Relaxed structures from a DFT study of an O vacancy in amorphous In-Ga-Zn oxide (In:Ga:Zn = 2:3:1)

They can include metastable forms and reference structures, such as a clean host or a free molecule. Learned potentials proposed many of the starting structures, and made any amorphous part.

A periodic cell (Ga36In24O101Zn12), relaxed in HSE06:
173
Lattice="13.0269 0 0 0 13.0269 0 0 0 13.0269" pbc="T T T"
O 9.483 1.76 0.045
O 0.683 0.743 0.061
O 6.626 6.578 0.166
Ga 9.432 8.768 0.194
O 11.119 9.638 0.33
O 3.233 7.76 0.377
Ga 9.949 0.116 0.616
O 3.182 12.897 0.841
O 8.485 12.093 0.898
Ga 4.863 12.249 1.032
O 4.97 10.384 1.08
O 6.095 2.296 1.242
In 4.49 3.671 1.165
Zn 6.628 9.184 1.232
Ga 1.896 11.629 1.209
In 9.916 3.424 1.304
O 2.561 2.986 1.428
O 11.97 2.955 1.429
Ga 12.547 4.796 1.411
O 0.555 6.372 1.363
O 0.117 11.777 1.729
In 12.675 0.971 1.851
O 9.321 8.176 1.918
Ga 6.539 6.229 1.964
In 12.156 10.003 2.132
O 10.796 5.2 2.183
Zn 3.814 7.428 2.212
O 10.737 0.384 2.269
O 5.965 12.817 2.402
O 8.123 5.564 2.546
O 5.79 7.876 2.461
Ga 7.575 11.861 2.498
O 5.323 4.961 2.643
O 8.586 2.539 2.714
Ga 6.779 1.545 2.828
Ga 9.681 6.561 2.82
O 7.427 10.086 2.946
Ga 1.738 3.039 3.042
O 2.861 6.003 3.043
O 0.619 8.925 3.015
O 0.476 4.369 3.157
O 1.027 1.345 3.338
In 2.343 10.246 3.319
In 0.987 6.847 3.382
O 10.62 10.342 3.458
Ga 9.049 9.345 3.666
O 8.024 0.048 3.79
O 3.485 8.57 3.811
In 9.784 1.201 4.025
Ga 4.044 5.032 4.024
Zn 5.48 9.244 3.992
In 7.906 4.061 4.079
O 12.129 6.541 4.09
O 6.191 2.663 4.174
O 3.156 3.402 4.245
In 11.767 4.5 4.32
O 9.516 7.659 4.339
O 11.262 2.471 4.701
O 9.766 4.845 4.877
O 4.826 10.745 5.029
O 1.56 11.193 4.965
In 1.142 0.192 5.089
Zn 11.445 7.925 5.109
Zn 11.179 11.193 5.106
O 3.308 0.532 5.192
O 7.136 5.442 5.348
O 8.639 10.16 5.416
O 8.527 2.354 5.541
O 1.587 7.157 5.531
Ga 3.375 7.765 5.534
O 4.282 5.884 5.633
Ga 3.15 2.287 5.709
Ga 4.594 12.394 5.69
O 9.923 12.723 5.702
O 5.268 8.249 5.828
In 7.925 12.123 5.928
O 12.42 12.558 5.899
O 6.179 0.221 6.035
Zn 8.989 6.345 5.96
O 12.011 9.588 6.014
O 1.374 2.04 6.176
In 6.568 2.256 6.215
Ga 6.165 6.645 6.27
In 10.17 3.249 6.41
O 12.152 4.386 6.615
In 1.013 10.059 6.596
O 2.929 9.207 6.699
O 10.696 7.183 6.772
O 4.499 2.729 6.898
O 7.716 7.536 6.901
Ga 7.955 9.295 6.934
Ga 4.747 9.844 6.91
O 1.981 4.559 7.048
Ga 11.147 0.158 7.056
Ga 0.569 3.366 7.153
Ga 1.478 6.332 7.159
O 6.575 10.485 7.174
O 4.257 11.711 7.48
O 10.916 1.807 7.74
In 4.013 4.867 7.68
O 9.439 4.729 7.75
O 5.865 5.783 7.899
In 11.075 8.908 7.859
O 3.063 6.746 8.032
O 1.25 11.681 7.956
O 8.119 12.689 8.042
O 7.095 2.841 8.164
In 11.287 5.774 8.169
O 9.212 9.682 8.264
O 0.199 6.764 8.368
Zn 6.149 11.932 8.506
O 11.204 11.937 8.487
O 12.927 9.512 8.606
Ga 2.905 12.134 8.643
O 2.848 0.989 8.712
Ga 4.466 1.946 8.705
O 4.801 9.088 8.761
O 0.35 2.884 8.9
Ga 8.208 4.103 8.94
O 5.611 0.67 9.205
Ga 12.885 11.543 9.182
O 4.114 3.606 9.36
Ga 3.607 7.835 9.387
In 9.266 11.51 9.355
In 7.621 1.215 9.503
Zn 11.139 2.611 9.481
Ga 6.377 6.466 9.513
O 10.79 7.5 9.532
Ga 1.39 1.579 9.656
Ga 0.378 8.041 9.703
O 9.177 2.772 9.92
O 11.515 4.753 9.956
O 7.233 8.034 9.969
O 0.295 0.159 10.107
O 6.821 10.941 10.148
O 7.588 5.276 10.209
Zn 9.14 8.4 10.184
O 2.117 8.606 10.233
Ga 5.963 9.357 10.204
O 4.681 6.582 10.302
O 3.002 11.463 10.288
O 8.65 12.888 10.807
O 9.954 10.18 10.869
O 13.002 10.706 10.918
Ga 1.83 10.347 11.006
In 0.135 3.913 11.07
O 1.742 5.319 11.145
O 11.831 2.256 11.23
O 1.805 2.526 11.189
In 3.407 4.043 11.223
O 7.056 2.252 11.349
In 11.228 6.36 11.371
O 12.941 7.617 11.422
O 4.915 8.924 11.645
Ga 12.509 0.661 11.724
Ga 8.78 2.774 11.734
Ga 11.399 10.679 11.874
O 9.501 7.33 12.029
In 7.549 11.592 12.031
Zn 8.054 5.875 12.122
O 4.234 2.354 12.33
Zn 4.905 6.845 12.264
O 11.215 12.476 12.395
Ga 5.882 1.581 12.533
O 9.086 4.339 12.625
O 12.255 5.024 12.595
In 1.457 6.727 12.616
O 5.879 12.766 12.591
O 4.135 5.126 12.797
O 2.195 10.341 12.802
O 7.839 9.636 12.85
Zn 2.471 1.569 12.999
Ga 3.824 9.485 12.977
